Relaxed point defects in SrSb2O6 (P-31m)

Each is one defect in a periodic cell, named by the atoms that it adds and removes. Nearby atoms may have rearranged, and its site needn't be the most stable one. Unless it was free, the lattice is the bulk crystal's, which may come from another functional.

O in place of one Sr atom (O49Sb16Sr7, charge +1, atomic moments summing to 0.9 μB), loosely relaxed in r2SCAN:
72
Lattice="-5.2911 -9.1644 0 -10.5822 0 0 0 0 -10.7934" pbc="T T T"
O -0.035 -0.029 -10.513
O -13.829 -9.157 -9.16
O -8.577 -9.157 -9.194
O -11.605 -7.458 -9.176
O -6.316 -7.378 -9.161
O -8.952 -6.299 -9.15
O -5.95 -4.607 -9.174
O -8.935 -2.846 -9.194
O -6.271 -1.728 -9.156
O -3.625 -6.271 -9.107
O -11.181 -4.587 -9.149
O -3.674 -2.805 -9.149
Sb -7.909 -7.598 -8.069
Sb -10.598 -6.203 -8.057
Sb -5.367 -3.104 -8.06
Sb -7.918 -1.486 -8.075
Sb -13.258 -7.646 -8.047
Sb -5.29 -6.135 -8.045
Sb -10.392 -3.227 -7.977
Sb -2.884 -1.444 -7.977
O -1.568 -2.717 -7.335
O -9.583 -7.529 -6.986
O -7.02 -2.895 -6.986
O -9.601 -1.745 -6.983
O -1.994 -0.021 -6.981
O -4.298 -7.437 -6.905
O -12.225 -6.333 -6.943
O -6.937 -6.318 -6.906
O -9.926 -4.707 -6.855
O -4.666 -4.582 -6.946
O -4.402 -1.779 -6.859
O -7.303 -0.002 -6.911
Sr -13.321 -4.747 -5.281
Sr -7.908 -4.633 -5.283
Sr -10.589 -0.025 -5.315
Sr -5.359 -0.008 -5.286
O -11.652 -7.47 -3.793
O -8.975 -6.397 -3.801
O -5.931 -4.671 -3.792
O -11.282 -4.642 -3.793
O -8.989 -2.908 -3.822
O -3.676 -2.929 -3.8
O -6.348 -1.814 -3.801
O -1.028 -1.781 -3.773
O -3.316 -0.074 -3.827
O -6.29 -7.544 -3.711
O -14.284 -6.421 -3.703
O -8.668 -0.059 -3.712
Sb -7.993 -7.723 -2.671
Sb -10.62 -6.165 -2.691
Sb -10.619 -3.121 -2.67
Sb -5.325 -3.12 -2.692
Sb -7.983 -1.624 -2.66
Sb -2.687 -1.599 -2.681
Sb -13.236 -7.73 -2.624
Sb -5.356 -6.17 -2.622
O -9.652 -7.501 -1.592
O -12.251 -6.382 -1.554
O -7.02 -6.355 -1.576
O -9.973 -4.667 -1.58
O -4.683 -4.639 -1.557
O -6.959 -2.953 -1.586
O -1.702 -2.945 -1.581
O -4.345 -1.809 -1.587
O -7.273 -0.096 -1.576
O -9.56 -1.926 -1.532
O -2.187 -0.083 -1.536
O -14.818 -7.36 -1.393
O -5.264 -8.938 -0.874
Sr -13.276 -4.67 -0.002
Sr -7.968 -4.629 -0.022
Sr -5.309 -0.047 -0.026

O in place of one Sr atom (O49Sb16Sr7, charge -1, atomic moments summing to 0.8 μB), loosely relaxed in r2SCAN:
72
Lattice="-5.2911 -9.1644 0 -10.5822 0 0 0 0 -10.7934" pbc="T T T"
O -0.968 -1.677 -10.473
O -11.579 -7.413 -9.212
O -6.326 -7.387 -9.2
O -8.956 -6.27 -9.19
O -3.616 -6.257 -9.165
O -5.924 -4.567 -9.212
O -11.233 -4.532 -9.154
O -3.604 -2.825 -9.156
O -6.248 -1.726 -9.191
O -8.532 -0.005 -9.201
O -8.648 -9.154 -9.143
O -8.899 -2.898 -9.145
O -0.941 -1.624 -9.126
Sb -13.242 -7.647 -8.114
Sb -7.923 -7.595 -8.103
Sb -10.595 -6.128 -8.08
Sb -5.297 -6.124 -8.114
Sb -5.303 -3.072 -8.08
Sb -7.911 -1.492 -8.104
Sb -10.489 -3.105 -8.006
Sb -2.74 -1.47 -8.005
O -12.557 -9.149 -6.964
O -7.285 -9.143 -6.973
O -9.58 -7.443 -6.989
O -4.301 -7.445 -6.997
O -12.236 -6.317 -6.985
O -6.939 -6.285 -6.963
O -4.646 -4.588 -6.986
O -6.951 -2.852 -6.991
O -1.606 -2.779 -7.031
O -9.57 -1.714 -6.974
O -9.935 -4.626 -6.915
O -4.333 -1.75 -6.914
Sr -5.273 -9.13 -5.354
Sr -2.653 -4.593 -5.368
Sr -10.617 -9.129 -5.344
Sr -7.892 -4.594 -5.343
O -8.582 -9.159 -3.867
O -8.932 -2.846 -3.867
O -13.878 -9.151 -3.802
O -11.602 -7.415 -3.811
O -6.279 -7.429 -3.801
O -8.932 -6.335 -3.827
O -3.638 -6.301 -3.821
O -11.205 -4.584 -3.848
O -5.914 -4.591 -3.812
O -3.66 -2.83 -3.848
O -6.313 -1.738 -3.83
O -0.997 -1.725 -3.84
Sb -7.926 -7.656 -2.695
Sb -13.241 -7.629 -2.669
Sb -10.574 -6.107 -2.721
Sb -5.278 -6.118 -2.669
Sb -10.57 -3.045 -2.724
Sb -5.295 -3.046 -2.723
Sb -7.959 -1.527 -2.696
Sb -2.645 -1.512 -2.724
O -1.699 -2.942 -1.698
O -9.592 -7.432 -1.603
O -4.254 -7.369 -1.567
O -12.202 -6.299 -1.59
O -6.968 -6.267 -1.628
O -9.921 -4.587 -1.62
O -4.647 -4.552 -1.591
O -6.932 -2.858 -1.605
O -9.567 -1.779 -1.615
O -4.304 -1.723 -1.621
O -7.233 -0.003 -1.629
O -2.049 -0.011 -1.614
Sr -10.584 -9.158 -0.039
Sr -7.931 -4.579 -0.04
Sr -2.666 -4.613 -0.037

O in place of one Sb atom (O49Sb15Sr8, charge +1, atomic moments summing to 1.7 μB), loosely relaxed in r2SCAN:
72
Lattice="-5.2911 -9.1644 0 -10.5822 0 0 0 0 -10.7934" pbc="T T T"
O -5.947 -4.489 -9.554
O -3.572 -2.817 -9.44
O -8.917 -2.743 -9.256
O -6.273 -1.574 -9.281
O -3.35 -0.088 -9.265
O -9.09 -6.427 -9.217
O -11.233 -4.528 -9.176
O -11.516 -1.656 -9.166
O -6.386 -7.404 -9.075
O -11.848 -7.276 -9.087
O -13.937 -9.034 -9.014
O -3.55 -5.628 -8.568
Sb -5.297 -3.101 -8.47
Sb -2.638 -1.633 -8.162
Sb -8.18 -7.776 -8.102
O -5.94 -6.449 -8.126
Sb -10.507 -3.014 -8.093
Sb -7.867 -1.494 -8.097
Sb -10.679 -6.056 -8.027
Sb -13.278 -7.636 -7.711
O -4.031 -4.828 -7.594
O -6.969 -6.387 -7.153
O -6.845 -2.985 -7.182
O -4.281 -2.023 -7.103
O -9.841 -4.572 -7.023
O -12.177 -2.874 -7.007
O -2.162 -0.063 -6.985
O -9.688 -7.447 -6.934
O -9.468 -1.782 -6.931
O -7.135 -0.077 -6.912
O -14.812 -7.503 -6.653
O -12.164 -6.281 -6.743
Sr -7.916 -4.449 -5.371
Sr -5.18 -0.17 -5.357
Sr -0.058 -0.061 -5.378
Sr -2.659 -4.509 -5.312
O -8.519 -9.123 -3.796
O -11.529 -7.533 -3.795
O -6.228 -7.412 -3.808
O -14.154 -6.282 -3.772
O -8.881 -6.277 -3.82
O -11.259 -4.62 -3.817
O -5.88 -4.566 -3.837
O -8.99 -2.866 -3.808
O -3.686 -2.754 -3.814
O -6.352 -1.763 -3.825
O -1.044 -1.771 -3.796
O -8.636 -0.018 -3.784
Sb -13.207 -7.669 -2.714
Sb -7.868 -7.6 -2.699
Sb -10.554 -6.147 -2.743
Sb -5.237 -6.081 -2.7
Sb -10.633 -3.087 -2.698
Sb -5.305 -3.025 -2.682
Sb -7.981 -1.555 -2.698
Sb -2.661 -1.49 -2.654
O -7.228 -9.139 -1.58
O -14.828 -7.393 -1.56
O -9.512 -7.404 -1.6
O -12.161 -6.403 -1.582
O -6.884 -6.274 -1.592
O -9.989 -4.606 -1.601
O -4.579 -4.539 -1.626
O -6.977 -2.892 -1.613
O -1.692 -2.864 -1.579
O -9.62 -1.775 -1.588
O -4.349 -1.64 -1.6
O -7.347 -0.042 -1.57
Sr -13.172 -4.638 -0.082
Sr -10.676 -8.985 -0.037
Sr -8.02 -4.609 -0.025
Sr -10.452 -0.052 -0.026

O in place of one Sb atom (O49Sb15Sr8, charge +3, atomic moments summing to 1.6 μB), loosely relaxed in r2SCAN:
72
Lattice="-5.2911 -9.1644 0 -10.5822 0 0 0 0 -10.7934" pbc="T T T"
O -5.87 -4.438 -9.597
O -3.56 -2.836 -9.378
O -6.277 -1.577 -9.259
O -3.353 -0.113 -9.285
O -6.411 -7.291 -9.178
O -9.042 -6.381 -9.201
O -11.217 -4.521 -9.164
O -8.885 -2.754 -9.235
O -11.479 -1.663 -9.184
O -11.752 -7.289 -9.11
O -13.997 -9.001 -8.937
O -3.565 -5.637 -8.557
Sb -5.239 -2.99 -8.378
O -6.035 -6.354 -8.274
Sb -2.57 -1.608 -8.164
Sb -8.227 -7.798 -8.135
Sb -10.486 -3.01 -8.084
Sb -7.874 -1.517 -8.067
Sb -10.644 -6.024 -8.02
Sb -13.152 -7.651 -7.766
O -4.047 -4.933 -7.573
O -6.947 -6.322 -7.275
O -6.798 -3.023 -7.169
O -7.336 -9.157 -7.057
O -4.216 -1.918 -7.062
O -9.83 -4.56 -7
O -12.147 -2.841 -6.995
O -9.691 -7.445 -6.94
O -9.451 -1.783 -6.906
O -7.099 -0.089 -6.928
O -12.177 -6.284 -6.755
O -14.803 -7.567 -6.699
Sr -7.937 -4.464 -5.288
Sr -2.631 -4.45 -5.255
Sr -5.19 -0.149 -5.277
Sr -0.098 -0.15 -5.269
O -8.513 -9.144 -3.79
O -11.56 -7.538 -3.812
O -6.259 -7.412 -3.818
O -14.197 -6.318 -3.833
O -8.907 -6.301 -3.823
O -11.252 -4.631 -3.822
O -5.884 -4.561 -3.833
O -9.007 -2.872 -3.794
O -3.698 -2.76 -3.785
O -6.365 -1.77 -3.8
O -1.071 -1.809 -3.784
O -8.652 -0.039 -3.788
Sb -13.235 -7.679 -2.733
Sb -7.889 -7.612 -2.693
Sb -10.579 -6.168 -2.75
Sb -5.262 -6.086 -2.712
Sb -10.646 -3.106 -2.685
Sb -5.316 -3.032 -2.663
Sb -7.995 -1.567 -2.682
Sb -2.673 -1.499 -2.625
O -7.24 -9.141 -1.562
O -9.533 -7.41 -1.595
O -4.265 -7.388 -1.579
O -12.197 -6.409 -1.606
O -6.907 -6.276 -1.596
O -10.037 -4.632 -1.588
O -4.605 -4.557 -1.604
O -6.976 -2.887 -1.577
O -1.693 -2.862 -1.556
O -9.623 -1.814 -1.563
O -4.351 -1.664 -1.566
O -7.391 -0.04 -1.56
Sr -10.677 -9.022 -0.112
Sr -13.146 -4.642 -0.117
Sr -8.103 -4.593 -0.111
Sr -10.452 -0.064 -0.101

O in place of one Sb atom (O49Sb15Sr8, charge -1, atomic moments summing to 1.7 μB), loosely relaxed in r2SCAN:
72
Lattice="-5.2911 -9.1644 0 -10.5822 0 0 0 0 -10.7934" pbc="T T T"
Sr -10.61 -9.125 -10.786
Sr -7.942 -4.599 -10.783
Sr -2.697 -4.587 -10.775
Sr -5.28 -9.137 -10.739
O -5.928 -4.461 -9.449
O -6.356 -7.619 -9.315
O -8.974 -2.773 -9.253
O -13.894 -9.095 -9.151
O -8.909 -6.325 -9.246
O -13.97 -6.244 -9.163
O -11.203 -4.596 -9.202
O -3.644 -2.932 -9.165
O -6.304 -1.668 -9.22
O -1.066 -1.749 -9.188
O -11.529 -7.455 -9.133
O -3.464 -0.096 -9.113
Sb -7.846 -7.699 -8.225
Sb -5.39 -3.127 -8.211
Sb -10.499 -6.109 -8.086
Sb -10.59 -3.044 -8.114
Sb -7.957 -1.477 -8.112
Sb -13.213 -7.586 -8.001
Sb -2.705 -1.591 -8.049
O -5.567 -5.897 -7.485
O -7.02 -2.877 -7.066
O -9.38 -7.353 -6.97
O -9.85 -4.542 -7.027
O -12.237 -2.914 -6.975
O -9.609 -1.703 -7.001
O -2.048 -0.051 -6.965
O -7.218 -0.02 -6.981
O -12.064 -6.322 -6.9
O -6.829 -6.264 -6.902
O -4.347 -1.955 -6.937
O -5.083 -4.712 -6.821
O -14.594 -7.413 -6.66
Sr -10.527 -9.145 -5.462
Sr -2.716 -4.679 -5.451
Sr -5.317 -9.136 -5.437
Sr -7.951 -4.505 -5.389
O -13.912 -9.158 -3.801
O -8.594 -9.154 -3.825
O -11.595 -7.451 -3.817
O -6.295 -7.422 -3.815
O -8.948 -6.302 -3.827
O -3.647 -6.288 -3.787
O -11.271 -4.58 -3.828
O -5.953 -4.571 -3.821
O -8.961 -2.843 -3.823
O -3.653 -2.845 -3.825
O -6.31 -1.711 -3.829
O -1.008 -1.712 -3.811
Sb -13.246 -7.634 -2.703
Sb -7.945 -7.629 -2.714
Sb -10.6 -6.108 -2.726
Sb -5.304 -6.094 -2.699
Sb -10.608 -3.052 -2.712
Sb -5.305 -3.039 -2.721
Sb -7.96 -1.524 -2.709
Sb -2.659 -1.516 -2.711
O -7.298 -9.155 -1.606
O -9.597 -7.429 -1.616
O -4.31 -7.425 -1.597
O -12.236 -6.315 -1.602
O -6.965 -6.283 -1.625
O -9.948 -4.582 -1.623
O -4.64 -4.561 -1.623
O -6.957 -2.854 -1.62
O -1.674 -2.855 -1.61
O -9.603 -1.736 -1.604
O -4.317 -1.704 -1.616
O -7.308 0.001 -1.597

O in place of one Sb atom (O49Sb15Sr8, charge -3), loosely relaxed in r2SCAN:
72
Lattice="-5.2911 -9.1644 0 -10.5822 0 0 0 0 -10.7934" pbc="T T T"
Sr -7.726 -4.748 -10.672
Sr -5.478 -0.096 -10.678
Sr -5.174 -8.874 -10.637
Sr -2.796 -4.732 -10.645
O -6.782 -7.342 -9.863
O -14.157 -6.626 -9.51
O -9.15 -6.23 -9.34
O -8.458 -0.185 -9.278
O -3.458 -0.075 -9.279
O -11.577 -7.506 -9.153
O -11.562 -1.703 -9.239
O -11.368 -4.551 -9.142
O -8.886 -2.988 -9.145
O -6.212 -1.998 -9.123
O -3.61 -2.965 -9.02
O -5.98 -4.677 -8.822
Sb -7.961 -7.577 -8.432
Sb -13.379 -7.66 -8.124
Sb -10.665 -6.127 -8.101
Sb -10.584 -3.042 -8.111
Sb -7.863 -1.598 -8.067
Sb -2.644 -1.47 -8.132
O -5.8 -5.846 -7.96
Sb -5.194 -3.116 -7.75
O -7.062 -6.116 -7.296
O -7.197 -9.015 -7.237
O -9.469 -7.363 -7.065
O -7.151 -0.052 -7.082
O -12.252 -6.355 -6.971
O -10.012 -4.584 -6.964
O -9.553 -1.76 -6.996
O -4.255 -1.497 -6.982
O -14.771 -7.733 -6.87
O -1.596 -2.699 -6.942
O -6.953 -2.819 -6.802
O -4.544 -4.206 -6.402
Sr -10.593 -9.032 -5.481
Sr -0.037 -0.011 -5.519
Sr -13.096 -4.587 -5.429
Sr -7.955 -4.611 -5.436
O -6.314 -7.409 -3.888
O -13.892 -9.151 -3.811
O -11.591 -7.4 -3.803
O -8.963 -6.368 -3.819
O -3.635 -6.234 -3.818
O -6.018 -4.515 -3.779
O -11.551 -1.781 -3.761
O -6.263 -1.652 -3.758
O -3.274 -0.054 -3.806
O -11.167 -4.587 -3.742
O -8.901 -2.874 -3.75
O -3.611 -2.892 -3.725
Sb -5.324 -6.074 -2.778
Sb -7.929 -7.678 -2.717
Sb -13.252 -7.598 -2.732
Sb -5.292 -3.017 -2.679
Sb -7.941 -1.496 -2.681
Sb -10.561 -6.126 -2.643
Sb -10.546 -3.069 -2.612
Sb -2.607 -1.561 -2.647
O -4.34 -7.409 -1.682
O -6.977 -6.274 -1.705
O -12.615 -9.109 -1.596
O -9.59 -7.514 -1.602
O -12.241 -6.298 -1.592
O -4.714 -4.583 -1.577
O -9.58 -1.687 -1.563
O -1.911 -0.006 -1.627
O -9.85 -4.614 -1.541
O -12.217 -2.908 -1.538
O -6.922 -2.788 -1.54
O -4.275 -1.714 -1.549

O in place of one Sb atom (O49Sb15Sr8, charge -5), loosely relaxed in r2SCAN:
72
Lattice="-5.2911 -9.1644 0 -10.5822 0 0 0 0 -10.7934" pbc="T T T"
Sr -5.324 -0.009 -10.667
Sr -7.601 -4.845 -10.566
Sr -5.209 -8.697 -10.525
Sr -3.101 -4.787 -10.495
O -14.262 -6.854 -9.613
O -5.539 -4.349 -9.645
O -6.68 -7.146 -9.517
O -3.477 -2.663 -9.34
O -8.621 -9.113 -9.235
O -11.662 -7.497 -9.205
O -9.151 -6.221 -9.227
O -6.169 -1.757 -9.204
O -11.416 -1.604 -9.15
O -8.538 -0.261 -9.241
O -11.411 -4.543 -9.142
O -8.829 -3.071 -9.116
Sb -7.966 -7.52 -8.196
Sb -5.102 -3.223 -8.186
Sb -13.437 -7.723 -8.14
Sb -10.747 -6.158 -8.097
Sb -10.546 -3.07 -8.103
Sb -7.786 -1.637 -8.096
Sb -2.591 -1.439 -8.131
O -4.031 -4.394 -7.195
O -7.255 -9.063 -7.078
O -9.725 -7.533 -7.1
O -4.239 -1.649 -7.075
O -7.173 -0.07 -7.071
O -12.363 -6.383 -7.008
O -6.745 -2.915 -7.012
O -14.837 -7.846 -6.917
O -10.116 -4.636 -6.929
O -12.113 -2.665 -6.93
O -9.411 -1.914 -6.913
O -7.539 -6.402 -6.636
O -6.302 -5.645 -6.585
Sr -13.138 -4.556 -5.514
Sr -7.988 -4.419 -5.483
Sr -10.617 -0.076 -5.529
Sr -5.281 -0.042 -5.547
O -6.292 -7.481 -3.871
O -14.18 -6.275 -3.886
O -13.878 -9.162 -3.796
O -11.541 -7.424 -3.805
O -8.942 -6.296 -3.787
O -5.983 -4.514 -3.848
O -3.646 -2.834 -3.791
O -6.318 -1.69 -3.783
O -3.3 -0.027 -3.803
O -11.207 -4.555 -3.729
O -8.958 -2.83 -3.714
O -11.572 -1.751 -3.737
Sb -5.294 -6.092 -2.865
Sb -13.214 -7.606 -2.744
Sb -7.928 -7.646 -2.736
Sb -5.308 -3.031 -2.704
Sb -2.64 -1.537 -2.651
Sb -10.565 -6.094 -2.648
Sb -10.586 -3.046 -2.567
Sb -7.958 -1.5 -2.636
O -4.32 -7.409 -1.728
O -6.913 -6.286 -1.713
O -4.628 -4.605 -1.709
O -12.567 -9.116 -1.592
O -7.26 -9.144 -1.603
O -9.57 -7.465 -1.592
O -12.246 -6.291 -1.599
O -6.942 -2.846 -1.573
O -4.323 -1.696 -1.595
O -9.868 -4.591 -1.533
O -1.693 -2.885 -1.534
O -9.606 -1.658 -1.523

O in place of one Sb atom (O49Sb15Sr8, charge +2, atomic moments summing to 2.5 μB), loosely relaxed in r2SCAN:
72
Lattice="-5.2911 -9.1644 0 -10.5822 0 0 0 0 -10.7934" pbc="T T T"
O -5.891 -4.489 -9.545
O -3.58 -2.819 -9.435
O -8.93 -2.746 -9.261
O -6.304 -1.551 -9.29
O -3.362 -0.092 -9.262
O -9.064 -6.411 -9.205
O -11.238 -4.536 -9.175
O -11.521 -1.663 -9.174
O -6.389 -7.397 -9.077
O -11.809 -7.292 -9.096
O -13.977 -9.016 -8.965
O -3.57 -5.628 -8.569
Sb -5.293 -3.023 -8.464
Sb -2.63 -1.624 -8.162
Sb -8.191 -7.784 -8.099
O -5.939 -6.477 -8.112
Sb -10.52 -3.02 -8.095
Sb -7.899 -1.509 -8.094
Sb -10.661 -6.049 -8.029
Sb -13.2 -7.661 -7.723
O -4.037 -4.856 -7.602
O -6.857 -3.018 -7.224
O -6.952 -6.408 -7.138
O -4.281 -1.993 -7.095
O -9.848 -4.566 -7.016
O -12.191 -2.878 -7.013
O -2.143 -0.057 -6.991
O -9.695 -7.449 -6.933
O -9.486 -1.782 -6.927
O -7.138 -0.106 -6.899
O -12.168 -6.279 -6.752
O -14.775 -7.447 -6.653
Sr -7.922 -4.46 -5.345
Sr -2.638 -4.483 -5.284
Sr -5.172 -0.159 -5.319
Sr -0.083 -0.09 -5.334
O -8.514 -9.127 -3.796
O -11.535 -7.528 -3.808
O -6.232 -7.409 -3.811
O -14.166 -6.292 -3.799
O -8.882 -6.282 -3.824
O -11.249 -4.617 -3.821
O -5.878 -4.565 -3.831
O -8.988 -2.864 -3.809
O -3.685 -2.759 -3.802
O -6.351 -1.768 -3.822
O -1.051 -1.78 -3.796
O -8.634 -0.019 -3.796
Sb -10.555 -6.149 -2.75
Sb -13.21 -7.669 -2.724
Sb -7.871 -7.601 -2.699
Sb -5.24 -6.082 -2.701
Sb -10.628 -3.085 -2.698
Sb -5.307 -3.027 -2.676
Sb -7.981 -1.556 -2.699
Sb -2.661 -1.489 -2.646
O -7.232 -9.137 -1.574
O -14.828 -7.393 -1.57
O -9.514 -7.398 -1.602
O -12.168 -6.399 -1.596
O -6.885 -6.277 -1.589
O -10.001 -4.608 -1.6
O -4.591 -4.544 -1.603
O -6.975 -2.889 -1.603
O -1.684 -2.856 -1.574
O -9.616 -1.776 -1.587
O -4.347 -1.648 -1.59
O -7.352 -0.038 -1.575
Sr -10.662 -8.987 -0.079
Sr -13.14 -4.63 -0.112
Sr -8.052 -4.612 -0.064
Sr -10.464 -0.052 -0.055

O in place of one Sb atom (O49Sb15Sr8, charge -2, atomic moments summing to 0.9 μB), loosely relaxed in r2SCAN:
72
Lattice="-5.2911 -9.1644 0 -10.5822 0 0 0 0 -10.7934" pbc="T T T"
Sr -10.603 -9.117 -10.758
Sr -7.994 -4.573 -10.767
Sr -2.685 -4.627 -10.718
Sr -10.553 -0.015 -10.73
O -6.105 -4.391 -9.446
O -6.322 -7.709 -9.285
O -8.98 -2.702 -9.259
O -8.862 -6.346 -9.228
O -11.119 -4.606 -9.228
O -3.693 -2.915 -9.204
O -1.093 -1.781 -9.203
O -6.303 -1.565 -9.166
O -13.91 -9.041 -9.143
O -11.444 -7.503 -9.077
O -13.943 -6.141 -9.116
O -3.461 -0.095 -9.092
Sb -5.45 -3.139 -8.252
Sb -7.809 -7.714 -8.193
Sb -10.459 -6.122 -8.075
Sb -10.581 -3.042 -8.119
Sb -2.733 -1.623 -8.056
Sb -7.969 -1.409 -8.092
Sb -13.225 -7.479 -8.043
O -5.495 -5.963 -7.423
O -12.579 -9.107 -6.951
O -9.805 -4.527 -7.04
O -12.251 -2.963 -7.005
O -7.042 -2.81 -7.038
O -9.647 -1.67 -7.006
O -9.331 -7.34 -6.929
O -6.782 -6.352 -6.858
O -12.009 -6.297 -6.878
O -4.365 -1.993 -6.942
O -2.053 -0.104 -6.948
O -5.114 -4.706 -6.819
O -14.534 -7.339 -6.578
Sr -10.545 -9.156 -5.515
Sr -5.307 -9.083 -5.467
Sr -2.788 -4.728 -5.52
Sr -7.899 -4.533 -5.437
O -11.294 -4.592 -3.858
O -8.954 -2.864 -3.85
O -8.605 -9.152 -3.832
O -11.6 -7.472 -3.825
O -6.293 -7.424 -3.802
O -8.947 -6.3 -3.837
O -3.651 -6.295 -3.768
O -5.945 -4.583 -3.809
O -3.651 -2.856 -3.834
O -6.303 -1.72 -3.841
O -1.006 -1.7 -3.836
O -8.628 -0.004 -3.808
Sb -10.61 -6.113 -2.75
Sb -10.617 -3.061 -2.753
Sb -13.249 -7.652 -2.701
Sb -7.951 -7.626 -2.716
Sb -5.304 -6.102 -2.673
Sb -5.296 -3.045 -2.719
Sb -7.958 -1.538 -2.73
Sb -2.658 -1.52 -2.728
O -9.966 -4.585 -1.655
O -7.3 -9.158 -1.619
O -4.313 -7.45 -1.592
O -9.606 -7.429 -1.628
O -12.233 -6.332 -1.612
O -6.976 -6.283 -1.617
O -4.63 -4.564 -1.616
O -6.959 -2.862 -1.636
O -1.67 -2.856 -1.633
O -9.604 -1.756 -1.633
O -4.315 -1.699 -1.628
O -7.309 -0.02 -1.604

O in place of one Sb atom (O49Sb15Sr8, charge -4, atomic moments summing to 0.9 μB), loosely relaxed in r2SCAN:
72
Lattice="-5.2911 -9.1644 0 -10.5822 0 0 0 0 -10.7934" pbc="T T T"
Sr -5.403 -0.048 -10.704
Sr -5.13 -8.747 -10.564
Sr -7.567 -4.803 -10.58
Sr -3.069 -4.794 -10.567
O -6.707 -7.256 -9.631
O -14.168 -6.86 -9.622
O -5.515 -4.403 -9.555
O -9.144 -6.209 -9.262
O -8.448 -0.283 -9.266
O -11.581 -7.52 -9.171
O -3.399 -2.809 -9.189
O -6.129 -1.804 -9.164
O -3.397 -0.031 -9.248
O -11.399 -4.53 -9.139
O -8.842 -3.053 -9.136
O -11.427 -1.58 -9.132
Sb -8.009 -7.57 -8.333
Sb -13.375 -7.75 -8.149
Sb -10.723 -6.125 -8.1
Sb -5.095 -3.248 -8.115
Sb -10.54 -3.051 -8.106
Sb -7.765 -1.664 -8.085
Sb -2.589 -1.441 -8.095
O -7.39 -5.979 -7.151
O -7.27 -8.976 -7.095
O -9.603 -7.435 -7.068
O -7.136 -0.106 -7.055
O -14.801 -7.869 -6.957
O -12.333 -6.371 -7.012
O -6.808 -2.995 -7.001
O -4.214 -1.659 -7.02
O -10.094 -4.617 -6.928
O -4.37 -4.441 -6.87
O -12.098 -2.646 -6.901
O -9.408 -1.904 -6.918
O -6.379 -6.128 -6.281
Sr -10.553 -9.161 -5.521
Sr -13.134 -4.54 -5.501
Sr -10.598 -0.077 -5.526
Sr -8.07 -4.376 -5.413
O -6.301 -7.472 -3.872
O -3.628 -6.254 -3.902
O -6.019 -4.51 -3.861
O -13.897 -9.138 -3.803
O -11.558 -7.402 -3.817
O -8.939 -6.3 -3.808
O -3.651 -2.825 -3.799
O -6.329 -1.668 -3.8
O -3.303 -0.018 -3.804
O -11.187 -4.541 -3.748
O -8.972 -2.8 -3.725
O -11.579 -1.742 -3.736
Sb -5.315 -6.076 -2.861
Sb -13.233 -7.578 -2.76
Sb -7.935 -7.646 -2.724
Sb -10.564 -6.083 -2.658
Sb -5.321 -3.015 -2.733
Sb -2.646 -1.532 -2.65
Sb -10.594 -3.033 -2.562
Sb -7.971 -1.473 -2.647
O -4.323 -7.373 -1.721
O -6.934 -6.271 -1.717
O -4.667 -4.58 -1.713
O -12.594 -9.09 -1.602
O -7.265 -9.144 -1.601
O -9.588 -7.462 -1.603
O -12.251 -6.27 -1.619
O -6.943 -2.81 -1.586
O -4.329 -1.698 -1.598
O -9.876 -4.58 -1.539
O -1.699 -2.881 -1.529
O -9.607 -1.65 -1.522

Sr in place of one O atom (O47Sb16Sr9, charge +2), loosely relaxed in r2SCAN:
72
Lattice="-5.2911 -9.1644 0 -10.5822 0 0 0 0 -10.7934" pbc="T T T"
Sr -7.976 -4.606 -10.777
Sr -2.559 -4.322 -10.791
Sr -13.331 -7.943 -10.686
O -6.248 -1.616 -9.26
O -8.889 -6.464 -9.239
O -11.18 -4.703 -9.17
O -5.905 -4.601 -9.237
O -8.944 -2.845 -9.239
O -3.664 -2.816 -9.218
O -11.609 -1.931 -9.207
O -3.016 -0.073 -9.249
O -6.118 -7.515 -9.126
O -11.605 -7.563 -9.02
O -14.099 -6.366 -9.023
Sb -5.341 -3.001 -8.152
Sb -7.992 -1.389 -8.152
Sb -7.833 -7.703 -8.068
Sb -10.475 -6.183 -8.059
Sb -10.519 -3.142 -8.071
Sb -5.264 -6.067 -8.047
Sb -2.599 -1.615 -8.024
Sb -13.163 -7.606 -7.636
O -6.988 -2.761 -7.087
O -9.511 -7.551 -7.001
O -6.932 -6.304 -6.999
O -9.795 -4.653 -7.005
O -4.684 -4.504 -6.991
O -12.188 -2.953 -6.958
O -9.621 -1.757 -6.988
O -4.281 -1.737 -7.001
O -1.948 -0.072 -6.948
O -4.305 -7.301 -6.762
O -12.065 -6.265 -6.809
O -7.333 -0.022 -6.665
Sr -7.866 -4.494 -5.421
Sr -2.712 -4.538 -5.38
Sr -10.598 -0.063 -5.382
Sr -5.236 -0.094 -5.383
O -11.568 -7.354 -3.909
O -3.72 -6.364 -3.89
O -8.556 -0.095 -3.901
O -8.631 -9.13 -3.845
O -6.347 -7.495 -3.787
O -8.983 -6.193 -3.79
O -5.945 -4.658 -3.796
O -8.985 -2.886 -3.781
O -3.67 -2.866 -3.819
O -6.294 -1.842 -3.832
O -1.036 -1.681 -3.781
O -11.374 -4.505 -3.718
Sb -13.229 -7.684 -2.941
Sb -2.72 -1.502 -2.758
Sb -8.032 -7.574 -2.741
Sb -5.322 -6.187 -2.696
Sb -10.654 -6.041 -2.699
Sb -5.309 -3.148 -2.691
Sb -10.613 -2.994 -2.661
Sb -7.916 -1.588 -2.727
O -14.88 -7.597 -1.692
O -7.177 -0.004 -1.739
O -7.611 -9.123 -1.554
O -9.676 -7.374 -1.616
O -12.351 -6.386 -1.623
O -6.955 -6.361 -1.57
O -4.598 -4.678 -1.605
O -6.959 -2.916 -1.594
O -4.306 -1.84 -1.595
O -9.56 -1.654 -1.589
O -10.065 -4.539 -1.52
O -1.619 -2.626 -1.503
Sr -0.562 -0.27 -0.066
Sr -4.849 -0.105 -0.011
